Relaxed surfaces of Ta3Ge (I-4)

Miller indices refer to the conventional cell with roughly a = 10.4 Å, c = 5.2 Å. A slab's termination, or an adsorbate's site, needn't be the most stable one. Unless it was free, the lattice is the bulk crystal's, which may come from another functional.

A (001) slab (16 Ge and 48 Ta atoms), relaxed in r2SCAN with the first 24 atoms held:
64
Lattice="10.3534 0 0 0 10.3534 0 0 0 25.1152" pbc="T T F"
Ta 5.018 1.493 11.219
Ge 0.28 3.01 11.199
Ge 10.073 7.343 11.199
Ta 5.335 8.861 11.219
Ge 7.343 0.28 11.337
Ta 8.861 5.018 11.318
Ta 1.493 5.335 11.318
Ge 3.01 10.073 11.337
Ta 7.136 2.95 12.508
Ta 4.156 4.307 12.452
Ta 6.197 6.046 12.452
Ta 3.217 7.404 12.508
Ta 2.227 1.96 12.608
Ta 8.127 8.394 12.608
Ta 9.484 1.021 12.664
Ta 0.869 9.333 12.664
Ge 4.896 2.167 13.778
Ta 0.158 3.684 13.798
Ta 10.195 6.67 13.798
Ge 5.457 8.187 13.778
Ta 6.67 0.158 13.896
Ge 8.187 4.896 13.916
Ge 2.167 5.457 13.916
Ta 3.684 10.195 13.896
Ta 1.984 1.803 7.586
Ta 8.369 8.551 7.586
Ta 9.449 0.954 7.737
Ta 0.904 9.399 7.737
Ge 5.163 2.166 8.522
Ge 5.191 8.187 8.522
Ge 8.226 4.765 8.635
Ge 2.128 5.589 8.635
Ta 0.277 3.643 8.716
Ta 10.076 6.711 8.716
Ta 3.619 0.034 8.827
Ta 6.734 10.32 8.827
Ta 3.047 3.272 9.847
Ta 7.307 7.081 9.847
Ta 8.323 2.233 9.889
Ta 2.03 8.121 9.889
Ta 1.043 0.879 9.962
Ta 9.311 9.475 9.962
Ta 6.07 4.188 10.151
Ta 4.284 6.165 10.151
Ta 0.989 0.893 14.964
Ta 9.365 9.46 14.964
Ta 2.944 3.146 15.226
Ta 6.056 4.134 15.153
Ta 4.298 6.219 15.153
Ta 7.409 7.207 15.226
Ta 8.449 2.13 15.269
Ta 1.905 8.223 15.269
Ta 5.21 1.558 16.288
Ta 5.143 8.796 16.288
Ta 8.819 4.899 16.4
Ta 1.534 5.454 16.4
Ge 0.412 3.049 16.48
Ge 9.941 7.305 16.48
Ge 7.343 0.014 16.594
Ge 3.01 10.339 16.594
Ta 4.222 4.272 17.378
Ta 6.131 6.081 17.378
Ta 6.979 3.192 17.529
Ta 3.374 7.161 17.529

A (110) slab (8 Ge and 24 Ta atoms), relaxed in r2SCAN:
32
Lattice="5.1575 0 0 2.5788 7.321 0 0 0 28.1414" pbc="T T F"
Ge 2.667 1.888 7.704
Ta 3.746 7.057 7.777
Ta 5.213 2.336 7.899
Ta 2.514 4.499 8.17
Ge 5.128 4.934 8.274
Ta 6.506 7.199 9.037
Ta 3.9 2.888 10.194
Ta 1.231 1.314 10.258
Ta 3.775 5.92 10.508
Ta 6.456 4.354 10.61
Ta 3.986 0.099 11.766
Ge 2.515 2.308 12.342
Ge 5.245 5.399 12.768
Ta 5.117 2.726 12.874
Ta 2.646 4.821 13.118
Ta 1.241 0.186 13.365
Ta 6.398 7.135 14.776
Ta 2.646 2.5 15.024
Ta 5.117 4.595 15.268
Ge 5.245 1.922 15.373
Ge 2.515 5.013 15.799
Ta 3.986 7.222 16.375
Ta 1.299 2.967 17.531
Ta 3.775 1.401 17.633
Ta 3.9 4.433 17.947
Ta 6.389 6.007 17.884
Ta 1.348 0.122 19.105
Ge 5.128 2.387 19.867
Ta 2.514 2.822 19.971
Ta 5.213 4.985 20.242
Ta 3.746 0.264 20.364
Ge 2.667 5.433 20.437

A (101) slab (24 Ge and 72 Ta atoms), relaxed in r2SCAN with the first 36 atoms held:
96
Lattice="7.7619 0 0 -1.7135 15.4288 0 0 0 28.7493" pbc="T T F"
Ta 5.394 2.332 12.066
Ta 4.537 10.046 12.066
Ta 0.494 0.928 12.218
Ta -0.363 8.642 12.218
Ge 1.798 4.962 12.76
Ge 0.941 12.677 12.76
Ta -0.565 6.083 12.993
Ta -1.421 13.797 12.993
Ta 2.347 7.477 13.548
Ta 1.49 15.191 13.548
Ta 4.359 5.049 13.55
Ta 3.502 12.764 13.55
Ta 2.579 2.636 13.691
Ta 1.722 10.35 13.691
Ta -0.234 3.198 13.901
Ta -1.09 10.912 13.901
Ta 6.108 0.314 14.269
Ta 5.251 8.028 14.269
Ge 5.062 2.793 14.693
Ge 4.205 10.508 14.693
Ta 0.867 0.39 15.179
Ta 0.011 8.105 15.179
Ta 1.478 5.412 15.352
Ta 0.621 13.126 15.352
Ta 6.315 5.254 15.648
Ta 5.458 12.968 15.648
Ge 3.877 6.385 15.786
Ge 3.02 14.1 15.786
Ge 1.361 2.822 16.036
Ge 0.504 10.536 16.036
Ta 3.668 1.034 16.179
Ta 2.811 8.749 16.179
Ta 3.681 3.866 16.683
Ta 2.824 11.58 16.683
Ta 6.542 2.461 16.834
Ta 5.686 10.176 16.834
Ta 6.907 0.776 7.727
Ta 1.528 7.153 7.897
Ta 0.578 14.907 7.886
Ge 3.525 3.296 8.017
Ge 2.635 10.979 7.969
Ta 1.202 4.58 8.525
Ta 0.4 12.335 8.552
Ta 6.124 3.475 8.837
Ta 3.939 5.829 8.91
Ta 3.144 13.579 8.853
Ta 5.09 11.353 8.979
Ta 4.403 1.029 9.13
Ta 1.449 1.665 9.164
Ta 3.461 8.752 9.231
Ta 0.71 9.297 9.276
Ta 5.989 14.244 9.535
Ta 6.958 6.475 9.595
Ge 5.966 9.035 9.951
Ge 6.821 1.329 10.178
Ta 0.813 14.339 10.614
Ta 3.162 3.927 10.695
Ta 1.684 6.61 10.659
Ta 2.354 11.586 10.654
Ta 0.289 3.716 11.031
Ta -0.588 11.436 10.966
Ge 5.595 4.83 11.114
Ge 4.741 12.591 11.2
Ge 3.042 1.344 11.401
Ta 4.554 7.211 11.504
Ge 2.187 9.044 11.459
Ta 3.626 14.922 11.548
Ge 0.132 6.48 17.379
Ge -0.757 14.198 17.353
Ta 5.529 7.575 17.547
Ta 4.643 15.309 17.589
Ta 1.462 1.278 18.13
Ta 0.621 9.013 18.148
Ta 2.705 6.585 18.193
Ta 0.91 4.163 18.319
Ta 0.095 11.905 18.349
Ta 1.771 14.311 18.253
Ta 5.742 4.759 18.586
Ta 4.996 12.489 18.557
Ta 4.379 1.85 18.808
Ta 3.559 9.504 18.803
Ge 3.336 4.349 19.509
Ge 2.705 11.97 19.552
Ta 6.854 1.969 19.683
Ta 6.064 9.625 19.659
Ta -0.256 6.917 19.925
Ta -1.13 14.617 19.894
Ta 4.631 7.053 20.102
Ta 3.689 14.695 20.096
Ta 1.604 2.636 20.495
Ge 2.109 7.961 20.481
Ta 0.89 10.323 20.502
Ge 2.967 0.386 20.574
Ge -0.4 4.377 20.718
Ge -1.243 12.035 20.762
Ta 1.044 13.259 20.95

A (112) slab (20 Ge and 60 Ta atoms), relaxed in r2SCAN with the first 27 atoms held:
80
Lattice="7.7619 0 0 0 14.6419 0 0 0 26.6707" pbc="T T F"
Ta 3.237 7.132 11.459
Ta 4.558 0.189 11.924
Ge 1.843 4.994 12.315
Ta 2.368 11.925 12.52
Ta 6.038 7.428 12.61
Ge 2.172 9.251 12.576
Ta 2.546 2.493 12.687
Ta 7.268 13.305 12.819
Ta 7.47 1.336 12.89
Ta 7.139 4.361 12.939
Ta 7.495 10.281 13.064
Ta 4.326 4.828 13.314
Ta 4.57 10.038 13.296
Ge 5.107 2.327 13.464
Ta 0.797 7.214 13.498
Ge 4.688 12.712 13.463
Ta 2.38 14.453 13.891
Ta 3.701 7.51 14.356
Ge 0.987 12.315 14.747
Ta 5.181 0.107 15.043
Ge 1.315 1.93 15.009
Ta 1.511 4.604 14.952
Ta 1.689 9.814 15.12
Ta 6.411 5.984 15.251
Ta 6.613 8.657 15.322
Ta 6.282 11.682 15.371
Ta 6.638 2.96 15.497
Ge 4.013 5.5 7.534
Ge 4.055 9.198 7.577
Ta 3.946 11.797 7.946
Ta 3.874 2.877 7.997
Ta 7.685 7.428 7.974
Ta 1.39 4.725 8.082
Ge 6.331 1.903 8.243
Ta 1.505 10.116 8.18
Ta 1.34 13.325 8.194
Ge 6.357 12.804 8.258
Ta 1.28 1.334 8.367
Ta 6.256 4.583 8.639
Ta 6.353 10.112 8.552
Ta 2.48 7.359 8.708
Ta 4.227 14.607 8.942
Ta 5.371 7.414 9.368
Ta 6.904 0.042 10.102
Ta 3.25 4.649 10.055
Ge 2.852 12.55 10.1
Ge 3.042 1.925 10.24
Ta 3.384 9.891 10.192
Ta 0.516 2.978 10.413
Ta 0.369 6.001 10.399
Ta 0.292 11.722 10.371
Ta 0.561 8.723 10.493
Ta 5.464 2.687 10.794
Ta 5.327 12.186 10.782
Ge 5.9 9.573 11.045
Ge 5.553 5.401 11.058
Ta 1.615 14.603 11.126
Ta 3.724 2.718 15.804
Ge 3.846 5.379 15.833
Ge 4.287 9.673 15.821
Ta 3.454 12.173 15.767
Ta 7.758 14.535 15.878
Ta 1.392 7.183 16.338
Ta 2.867 0.136 17.039
Ge 0.051 4.838 17.24
Ta 4.333 7.42 17.423
Ta 0.704 12.079 17.394
Ta 0.919 2.346 17.527
Ta 5.834 1.357 17.632
Ge 0.247 9.424 17.601
Ta 5.683 13.35 17.654
Ta 5.285 4.417 17.788
Ta 2.765 9.863 17.884
Ta 5.542 10.573 17.872
Ta 2.538 4.922 17.993
Ta 6.89 7.136 18.119
Ge 3.468 2.467 18.519
Ge 3.223 12.449 18.479
Ta 0.448 14.49 18.624
Ta 2.02 7.483 18.957

A (321) slab (20 Ge and 60 Ta atoms), relaxed in r2SCAN with the first 26 atoms held:
80
Lattice="7.7619 0 0 3.4781 14.1949 0 0 0 26.8036" pbc="T T F"
Ge 7.846 7.349 11.284
Ta 8.86 12.448 11.418
Ge 5.062 2.79 11.654
Ta 2.645 7.928 11.827
Ta 3.681 4.899 12.468
Ge 1.361 3.686 12.656
Ge 9.925 10.398 12.657
Ta 6.682 13.938 12.756
Ta 6.108 0.631 12.945
Ta 7.526 9.375 12.96
Ta 3.77 12.519 13.241
Ta 5.815 6.75 13.298
Ta 4.602 9.448 13.287
Ta 6.542 3.931 13.496
Ta 8.627 6.187 13.504
Ta 0.867 1.281 13.586
Ge 6.132 11.516 13.793
Ta 3.668 2.421 13.926
Ge 3.348 6.958 14.162
Ta 8.694 12.096 14.336
Ta 9.729 9.067 14.977
Ge 4.734 0.37 15.166
Ge 7.409 7.854 15.164
Ta 1.49 3.911 15.265
Ta 4.395 4.799 15.453
Ta 5.813 13.543 15.468
Ge 8.336 9.492 7.491
Ta 2.973 10.689 7.608
Ge 5.802 2.161 7.761
Ta 2.486 5.724 7.921
Ta 5.231 6.602 8.113
Ta 3.248 1.04 8.215
Ta 7.157 4.392 8.296
Ta 5.711 9.828 8.44
Ta 5.016 12.488 8.41
Ta 0.361 1.055 8.531
Ge 1.814 3.24 8.492
Ta 7.796 11.913 8.558
Ta 7.747 7.188 8.676
Ta 2.902 8.322 8.949
Ge 10.221 12.886 8.916
Ta 4.359 3.801 9.226
Ta 5.353 0.695 9.988
Ge 3.892 6.235 10.243
Ta 8.39 9.772 10.225
Ge 6.554 13.627 10.209
Ta 1.501 5.196 10.383
Ta 3.506 10.707 10.421
Ta 7.528 2.602 10.727
Ta 5.483 8.37 10.715
Ta 6.324 5.296 10.802
Ta 2.581 2.029 10.865
Ta 3.926 13.877 10.963
Ta 6.071 11.259 11.103
Ta 6.343 2.487 15.723
Ta 4.162 10.963 15.831
Ta 10.657 13.653 15.756
Ta 4.857 8.062 15.951
Ta 6.917 5.422 16.129
Ta 6.996 10.383 16.061
Ge 0.946 1.531 16.26
Ta 1.937 6.563 16.411
Ge 9.433 11.212 16.615
Ta 3.498 2.085 16.808
Ta 8.103 13.304 17.531
Ge 2.98 4.53 17.835
Ta 7.435 7.948 17.798
Ta 2.688 9.017 17.76
Ta 8.304 3.498 17.962
Ge 5.883 11.993 17.974
Ta 4.696 6.578 18.14
Ta 6.678 1.031 18.174
Ta 5.488 3.663 18.191
Ta 1.85 0.31 18.331
Ta 3.276 12.366 18.264
Ta 5.191 9.531 18.434
Ta 7.99 10.515 18.67
Ge 7.05 5.607 19.008
Ta 1.842 6.639 19.046
Ge 4.246 1.212 19.213

A (121) slab (12 Ge and 36 Ta atoms), relaxed in r2SCAN with the first 19 atoms held:
48
Lattice="7.7619 0 0 2.5703 10.3364 0 0 0 25.2524" pbc="T T F"
Ta 2.546 1.096 10.895
Ta 7.751 8.079 10.912
Ta 3.224 4.426 11.246
Ta 7.47 0.134 11.568
Ta 4.951 8.683 11.936
Ta 5.427 2.542 12.029
Ta 8.352 2.878 12.021
Ta 6.04 5.741 12.248
Ta 8.852 5.675 12.844
Ge 3.557 6.565 12.839
Ta 4.558 0.003 13.063
Ge 3.028 2.493 13.094
Ge 7.258 7.752 13.469
Ta 9.838 8.627 13.506
Ta 1.654 0.399 13.879
Ge 6.821 3.863 13.908
Ta 4.26 4.53 14.341
Ta 6.894 1.177 14.357
Ta 4.938 7.86 14.692
Ta 3.526 8.024 7.643
Ta 1.6 0.84 8.017
Ta 8.431 7.264 8.257
Ta 3.007 5.404 8.619
Ta 6.234 9.488 8.677
Ta 9.242 9.711 8.682
Ta 4.17 2.107 8.824
Ge 1.753 3.174 9.261
Ta 7.122 2.126 9.628
Ge 5.509 4.302 9.61
Ta 5.301 6.95 9.582
Ge 3.869 9.376 9.764
Ta 8.078 5.273 10.078
Ge 5.109 0.412 10.51
Ta 2.529 7.324 10.506
Ta 1.417 3.565 14.892
Ta 4.066 1.728 15.438
Ta 7.237 6 15.413
Ta 2.482 6.355 15.556
Ta 7.665 9.135 15.68
Ta 2.739 9.274 16.177
Ge 5.246 9.969 16.415
Ta 6.401 3.463 16.473
Ge 4.925 5.89 16.629
Ta 1.084 1.736 16.749
Ge 6.274 0.896 17.005
Ta 3.315 3.847 17.001
Ge 8.649 7.4 17.355
Ta 8.637 4.697 17.459

A (141) slab (20 Ge and 60 Ta atoms), relaxed in r2SCAN with the first 31 atoms held:
80
Lattice="10.6511 0 0 -1.2859 11.4952 0 0 0 26.2787" pbc="T T F"
Ta 1.03 2.436 11.081
Ta -0.151 9.06 11.142
Ta 4.686 7.344 11.212
Ta 9.865 0.164 11.31
Ta 2.643 4.906 11.305
Ta 2.684 9.883 11.331
Ge 3.422 1.256 11.442
Ta -0.03 5.937 11.55
Ta 7.368 5.662 11.613
Ta 5.56 10.206 11.704
Ta 5.578 2.773 11.965
Ta 8.974 3.152 11.988
Ge 2.097 7.433 12.056
Ge 8.869 7.603 12.71
Ta 0.492 11.306 12.89
Ge 0.596 3.966 13.166
Ta 4.776 5.169 13.339
Ta 4.881 0.298 13.399
Ta 8.432 10.077 13.47
Ta 7.716 1.121 13.589
Ta 2.96 2.897 13.568
Ta 6.39 7.639 13.563
Ge 7.168 3.989 13.7
Ta 3.716 8.67 13.807
Ta 0.463 8.395 13.871
Ta -0.059 1.444 13.962
Ta 9.324 5.506 14.223
Ta 2.068 5.885 14.246
Ge 5.843 10.166 14.313
Ge 1.964 10.336 14.968
Ta 5.524 2.544 15.148
Ta 7.391 8.656 7.726
Ge 1.359 2.31 8.243
Ta 3.695 5.841 8.607
Ge 2.558 10.042 8.554
Ta 6.58 6.423 9.007
Ta 4.926 8.93 9.042
Ge 9.149 10.114 9.035
Ta 6.634 11.06 8.976
Ta 1.024 4.848 9.053
Ta 9.623 2.059 9.299
Ta 3.644 2.979 9.33
Ta 6.632 3.018 9.302
Ta 9.337 7.243 9.326
Ge 8.892 4.622 9.538
Ta 1.896 7.57 9.505
Ta 1.989 0.1 9.586
Ta 5.258 0.472 9.746
Ge 5.131 4.841 10.538
Ta 7.462 8.684 10.692
Ge 7.514 1.227 10.945
Ge 4.345 6.729 15.425
Ta 8.552 7.939 15.626
Ta 2.749 1.321 15.746
Ta 8.58 3.007 15.689
Ta 0.786 3.865 15.833
Ta 6.689 5.632 15.766
Ta -0.511 10.415 15.846
Ge 0.261 6.633 15.92
Ta 3.74 4.206 16.231
Ta 4.224 11.151 16.248
Ta 7.335 11.416 16.188
Ge 0.138 1.448 16.44
Ta 2.326 8.179 16.463
Ta 5.868 8.668 16.536
Ta 9.22 5.26 17.344
Ge 7.012 1.528 17.535
Ta 1.896 5.613 17.727
Ta -0.138 8.324 17.805
Ta 1.731 10.7 17.815
Ta 4.438 1.824 17.892
Ta 6.465 4.08 17.929
Ge 8.123 9.52 17.865
Ta 4.709 6.529 18.045
Ta 1.729 2.692 18.213
Ta 9.451 2.541 18.295
Ta 7.356 6.918 18.258
Ge 3.963 9.284 18.265
Ta 0.442 0.052 18.487
Ge 3.905 4.189 19.001

A (211) slab (12 Ge and 36 Ta atoms), relaxed in r2SCAN with the first 20 atoms held:
48
Lattice="7.7619 0 0 -2.5703 10.3364 0 0 0 25.5553" pbc="T T F"
Ge 2.217 7.052 10.895
Ta 4.537 8.275 11.008
Ta 6.072 1.033 11.121
Ta 1.724 4.494 11.214
Ta 4.525 5.517 11.821
Ta -0.363 7.086 11.77
Ta 1.722 9.272 12.326
Ta -1.09 9.869 12.262
Ge 5.59 3.227 12.526
Ta 3.192 2.161 12.571
Ta 0.267 2.152 12.907
Ge 4.205 9.86 13.151
Ta 2.347 6.637 13.481
Ta -0.565 5.143 13.607
Ge 1.798 4.036 13.899
Ta 5.251 7.453 13.88
Ge 3.074 0.15 14.341
Ta 5.394 1.372 14.453
Ta 4.359 4.467 14.567
Ta 0.011 7.928 14.66
Ge 4.001 3.659 7.34
Ta 6.33 4.74 7.727
Ta 1.315 3.804 8.417
Ta 6.366 2.197 8.529
Ta 0.679 6.333 8.926
Ge 4.827 10.104 8.94
Ta 3.49 5.747 8.957
Ta 2.395 9.062 9.324
Ge 5.915 6.554 9.552
Ta -0.567 8.952 9.72
Ta 4.043 3.215 9.979
Ta 1.067 1.772 10.184
Ge 3.486 0.636 10.363
Ta -0.845 4.113 10.48
Ta 0.52 0.17 15.101
Ta 2.802 8.932 15.23
Ta 2.595 2.325 15.77
Ta -0.23 3.037 15.779
Ta 1.385 5.617 16.007
Ge 3.852 6.619 16.135
Ta -1.406 5.723 16.235
Ge 5.011 3.101 16.725
Ta 5.52 8.621 16.917
Ta 0.557 10.015 16.88
Ta 6.13 0.627 17.085
Ge 0.116 7.45 17.518
Ta 0.933 1.179 17.667
Ta 2.669 8.329 17.787

A (310) slab (16 Ge and 48 Ta atoms), relaxed in r2SCAN with the first 24 atoms held:
64
Lattice="5.1575 0 0 2.5788 16.3701 0 0 0 27.6507" pbc="T T F"
Ta 2.529 3.003 11.49
Ge 5.089 3.604 11.819
Ta 3.762 7.696 11.812
Ta 6.397 14.589 11.794
Ta 5.207 1.015 12.234
Ge 2.648 12.41 12.175
Ge 2.648 0.686 12.835
Ta 5.207 12.081 12.776
Ta 3.762 5.401 13.199
Ge 5.089 9.492 13.191
Ta 3.818 14.877 13.216
Ta 2.529 10.093 13.52
Ta 1.395 7.242 13.653
Ta 1.339 3.985 13.998
Ta 3.918 2.563 14.286
Ta 6.553 15.677 14.632
Ta 2.529 12.825 14.764
Ta 1.183 1.148 15.086
Ta 3.818 8.041 15.068
Ge 5.089 13.426 15.093
Ge 5.226 5.862 15.449
Ta 5.207 10.837 15.508
Ta 2.628 5.533 16.05
Ge 2.648 10.508 16.109
Ta 3.865 0.386 7.758
Ta 3.917 15.326 7.911
Ta 4.115 12.369 8.207
Ge 2.521 10.121 8.322
Ta 5.103 9.639 8.507
Ge 2.847 2.706 8.728
Ta 6.409 14.221 8.696
Ta 1.317 4.797 8.958
Ge 5.181 7.128 9.148
Ta 2.596 7.546 9.133
Ta 5.364 2.194 9.486
Ta 6.359 11.913 9.923
Ta 3.813 5.07 10.022
Ge 2.578 16.022 10.017
Ta 2.579 0.328 10.169
Ta 3.972 13.745 10.399
Ta 3.845 10.499 10.744
Ta 6.416 9.041 10.995
Ta 1.309 5.944 11.358
Ge 2.517 2.939 16.425
Ta 6.434 8.294 16.493
Ta 3.809 15.23 16.541
Ta 5.107 3.589 16.813
Ta 3.902 0.62 16.922
Ta 6.443 13.854 17.288
Ta 3.862 12.404 17.556
Ta 3.958 9.194 17.898
Ta 5.393 6.171 18.131
Ta 1.24 1.513 18.269
Ta 6.433 10.966 18.373
Ge 2.828 6.857 18.478
Ta 2.769 4.236 18.676
Ge 5.199 15.82 19.113
Ta 2.612 15.409 19.165
Ta 3.925 1.776 19.342
Ta 6.21 8.562 19.339
Ge 5.407 3.904 19.528
Ta 5.057 13.337 19.786
Ta 4.083 10.766 19.943
Ge 2.454 12.869 19.974

A (411) slab (20 Ge and 60 Ta atoms), relaxed in r2SCAN with the first 26 atoms held:
80
Lattice="10.6511 0 0 1.2859 11.4952 0 0 0 25.7014" pbc="T T F"
Ta 10.456 5.721 10.902
Ta 7.967 9.643 10.863
Ta 5.091 10.069 11.109
Ta 5.156 3.094 11.18
Ge 1.61 7.56 11.401
Ta 1.903 3.083 11.461
Ge 8.182 7.031 11.478
Ta 10.159 11.442 11.965
Ta 5.771 0.539 12.348
Ta 4.002 7.428 12.628
Ta 2.072 9.957 12.611
Ge 10.427 3.862 12.835
Ta 6.135 5.381 12.754
Ta 10.105 8.36 12.792
Ta 7.838 3.017 12.907
Ge 3.655 4.537 12.878
Ta 2.935 0.88 13.121
Ta 6.71 8.454 13.16
Ta 10.71 1.307 13.367
Ta 1.41 5.827 13.437
Ta 8.808 5.816 13.719
Ge 4.436 9.764 13.736
Ge 8.515 10.293 13.659
Ta 5.127 2.68 14.223
Ta 2.025 3.272 14.606
Ta 7.691 1.195 14.869
Ta 6.945 6.107 7.715
Ta 4.255 6.898 8.028
Ge 8.641 9.986 8.241
Ge 1.698 10.521 8.2
Ta 7.145 2.945 8.345
Ta 9.389 4.649 8.308
Ta 4.254 11.195 8.412
Ta 0.897 1.695 8.46
Ta 6.096 9.129 8.461
Ta 3.58 2.786 8.773
Ta 1.13 6.882 8.769
Ta 8.884 0.5 8.949
Ge 1.303 4.239 9.006
Ta 8.741 7.43 9.013
Ge 5.297 4.719 9.078
Ta 5.653 0.424 9.18
Ta 3.218 8.747 9.684
Ta 10.815 9.307 10.043
Ta 7.676 4.698 10.438
Ta 3.151 5.624 10.403
Ta 5.836 7.237 10.353
Ta 9.87 2.656 10.476
Ta 0.963 0.193 10.647
Ge 3.526 1.083 10.64
Ge 7.388 1.814 10.664
Ta 10.909 10.199 14.834
Ta 6.375 11.075 15.041
Ta 4.168 5.699 15.1
Ge 6.695 6.681 15.097
Ta 2.415 8.112 15.065
Ge 10.518 7.238 15.196
Ta 9.82 3.651 15.358
Ta 6.941 4.07 15.599
Ta 2.963 10.974 15.618
Ge 3.445 1.497 15.823
Ge 10.119 1.082 15.891
Ta 8.287 8.629 15.865
Ta 5.059 8.667 16.217
Ta 1.474 5.391 16.429
Ta 8.821 5.859 16.804
Ta 4.073 3.845 17.032
Ta 5.853 1.521 17.083
Ta 9.31 11.083 17.09
Ta 11.285 8.782 17.176
Ta 1.353 2.337 17.319
Ta 6.021 6.171 17.525
Ta 8.65 2.372 17.616
Ta 3.434 6.727 17.609
Ge 6.877 10.179 17.607
Ta 4.542 11.397 17.799
Ge 3.096 9.28 17.961
Ta 1.469 11.382 18.017
Ge 10.45 4.255 18.133
Ge 6.484 3.755 18.343

A (312) slab (24 Ge and 72 Ta atoms), relaxed in r2SCAN with the first 39 atoms held:
96
Lattice="7.7619 0 0 -3.427 17.5796 0 0 0 28.0275" pbc="T T F"
Ta 6.542 3.207 11.502
Ge 1.307 16.854 11.486
Ta 3.538 10.597 11.616
Ta 3.745 15.726 11.649
Ta 2.645 7.534 11.705
Ta 0.865 5.242 12.475
Ta 5.815 5.84 12.529
Ta -1.703 10.91 12.474
Ge -1.21 13.481 12.663
Ta 6.341 0.942 12.922
Ta 1.11 14.658 13.012
Ge -2.486 17.379 12.991
Ta 1.49 2.432 13.091
Ta -0.235 8.357 13.348
Ta 1.098 11.794 13.27
Ge 3.348 5.657 13.4
Ge 2.163 9.411 13.512
Ta 3.972 13.343 13.527
Ta 4.395 3.153 13.642
Ta 3.502 0.091 13.73
Ta 4.602 8.283 13.675
Ta 6.916 3.466 14.5
Ta -1.705 15.378 14.501
Ta 3.245 15.975 14.555
Ge -0.353 6.038 14.689
Ta 3.77 11.078 14.948
Ta 1.967 7.215 15.038
Ge -1.629 9.935 15.017
Ta -1.08 12.568 15.117
Ta 1.955 4.351 15.296
Ta 0.621 0.913 15.373
Ge 0.778 15.793 15.425
Ge 3.02 1.967 15.537
Ta 4.829 5.9 15.553
Ta 5.458 0.839 15.701
Ta 1.824 13.289 15.668
Ta 0.932 10.227 15.756
Ta -0.848 7.935 16.526
Ta 4.345 13.602 16.526
Ta 0.682 0.616 7.744
Ta 2.614 2.395 8.594
Ta -0.109 2.95 8.647
Ge 0.531 10.739 8.567
Ge -0.792 14.571 8.872
Ta -3.096 15.94 9.049
Ge 5.117 3.033 9.14
Ta 2.75 11.979 9.11
Ta -0.343 17.219 9.056
Ge 3.947 6.759 9.284
Ta 2.923 9.202 9.383
Ta 1.523 5.578 9.472
Ta 6.075 0.459 9.559
Ta 5.647 10.763 9.559
Ta 1.771 15.007 9.659
Ta 6.328 5.39 9.84
Ta 4.985 13.272 10.436
Ta 0.104 12.686 10.481
Ta 0.833 0.814 10.579
Ge 1.419 3.334 10.709
Ta 3.73 4.592 10.924
Ge 0.064 7.261 10.87
Ta 5.433 8.418 10.908
Ta 0.61 9.846 11.039
Ta 3.713 1.662 11.178
Ta -1.093 15.826 11.313
Ge 2.541 13.166 11.398
Ta 4.104 8.591 16.624
Ge -2.87 16.178 16.694
Ta 4.654 3.556 16.936
Ge 7.026 2.436 17.067
Ta -0.286 5.095 17.12
Ta -0.557 17.403 17.121
Ta -0.626 14.525 17.308
Ta -1.992 10.964 17.477
Ge 0.401 12.152 17.535
Ta 2.307 16.028 17.47
Ta 2.659 5.772 17.627
Ge 1.787 8.364 17.699
Ta 2.82 11.055 17.664
Ta 1.835 2.775 17.812
Ta 5.169 6.079 18.425
Ta 0.041 0.406 18.562
Ta 4.981 1.149 18.73
Ta 0.154 9.959 18.844
Ge 5.67 8.641 18.871
Ta 2.032 13.82 18.925
Ta 0.018 6.997 19.052
Ta -2.91 15.163 19.101
Ge 4.362 12.526 19.21
Ta 6.513 3.654 19.32
Ta 3.714 3.787 19.544
Ta 0.167 16.051 19.536
Ta -0.844 13.229 19.608
Ge 2.447 0.974 19.663
Ge 1.181 4.707 19.652
Ta 2.705 16.495 20.203

A (100) slab (8 Ge and 24 Ta atoms), relaxed in r2SCAN with the first 13 atoms held:
32
Lattice="5.1575 0 0 0 10.3534 0 0 0 24.7812" pbc="T T F"
Ta 1.239 2.227 10.43
Ge 0.069 4.896 10.637
Ta 3.918 8.394 10.698
Ta 1.339 7.136 11.421
Ge 2.648 0.28 11.481
Ta 3.818 2.95 11.688
Ta 0.049 0.158 12.155
Ta 3.762 6.046 12.627
Ta 1.395 4.156 12.778
Ge 5.089 8.187 13.367
Ta 2.529 8.861 13.489
Ta 2.529 1.493 13.806
Ge 5.089 2.167 13.928
Ta 1.015 1.162 7.788
Ta 4.091 9.178 7.891
Ge 2.704 3.139 7.978
Ta 0.122 3.655 8.337
Ge 2.364 7.286 8.609
Ta 4.95 6.682 8.845
Ta 3.868 0.982 9.308
Ta 1.223 9.541 9.475
Ta 2.644 4.994 9.879
Ta 1.325 6.136 14.515
Ta 3.789 4.336 14.659
Ta 0.232 10.208 15.155
Ta 3.858 7.363 15.553
Ta 1.278 3.299 15.79
Ge 2.845 10.002 16.012
Ta 3.691 2.158 16.302
Ta 1.315 7.907 16.495
Ge 0.046 5.468 16.92
Ta 2.606 5.346 17.036
